Relaxed structures from a DFT study of gaseous Mo(NtBu)(OH)2; name: (tert-butylimido)dihydroxomolybdenum

They can include metastable forms and fragments. An ion may have rearranged or come apart. Learned potentials proposed many of the starting structures.

The neutral form of Mo(NtBu)(OH)2 (4 C, 11 H, 1 Mo, 1 N and 2 O atoms, singlet), relaxed in ωB97X-D3(BJ):
19
pbc="F F F"
Mo -0.001 0.876 2.285
C 1.274 0.243 -1.345
C 0.002 -0.249 -0.644
C -0.022 -1.781 -0.573
C -1.251 0.284 -1.349
N 0.002 0.27 0.708
H 1.317 -0.137 -2.378
H 1.294 1.343 -1.376
H 2.168 -0.104 -0.805
H 0.859 -2.152 -0.028
H -0.926 -2.126 -0.049
H -0.017 -2.215 -1.585
H -1.241 1.384 -1.37
H -2.158 -0.041 -0.818
H -1.294 -0.088 -2.385
O 0.628 2.625 2.503
H 0.973 3.317 1.935
O -0.632 -0.276 3.617
H -0.976 -1.171 3.658

The cation of Mo(NtBu)(OH)2 (4 C, 11 H, 1 Mo, 1 N and 2 O atoms, charge +1, doublet), relaxed in ωB97X-D3(BJ):
19
pbc="F F F"
Mo -0.525 1.198 2.096
C 1.209 0.374 -1.223
C -0.063 -0.248 -0.636
C 0.13 -1.726 -0.284
C -1.276 -0.033 -1.551
N -0.358 0.46 0.611
H 1.454 -0.132 -2.168
H 1.064 1.444 -1.435
H 2.062 0.251 -0.538
H 0.977 -1.861 0.406
H -0.78 -2.146 0.17
H 0.345 -2.291 -1.203
H -1.429 1.035 -1.763
H -2.191 -0.446 -1.1
H -1.097 -0.552 -2.504
O 0.589 2.635 2.249
H 1.365 3.043 1.841
O -0.781 -0.03 3.42
H -0.696 -0.974 3.612

The anion of Mo(NtBu)(OH)2 (4 C, 11 H, 1 Mo, 1 N and 2 O atoms, charge -1, doublet), relaxed in ωB97X-D3(BJ):
19
pbc="F F F"
Mo -0.15 1.015 2.18
C 1.215 0.22 -1.437
C -0.055 -0.261 -0.714
C -0.032 -1.794 -0.588
C -1.301 0.178 -1.5
N -0.11 0.322 0.593
H 1.299 -0.215 -2.45
H 1.203 1.318 -1.518
H 2.104 -0.065 -0.851
H 0.841 -2.102 0.01
H -0.937 -2.138 -0.063
H 0.019 -2.286 -1.577
H -1.329 1.277 -1.57
H -2.21 -0.147 -0.971
H -1.305 -0.248 -2.52
O 0.707 2.736 2.556
H 1.652 2.609 2.714
O -1.091 0.126 3.652
H -0.52 -0.544 4.053
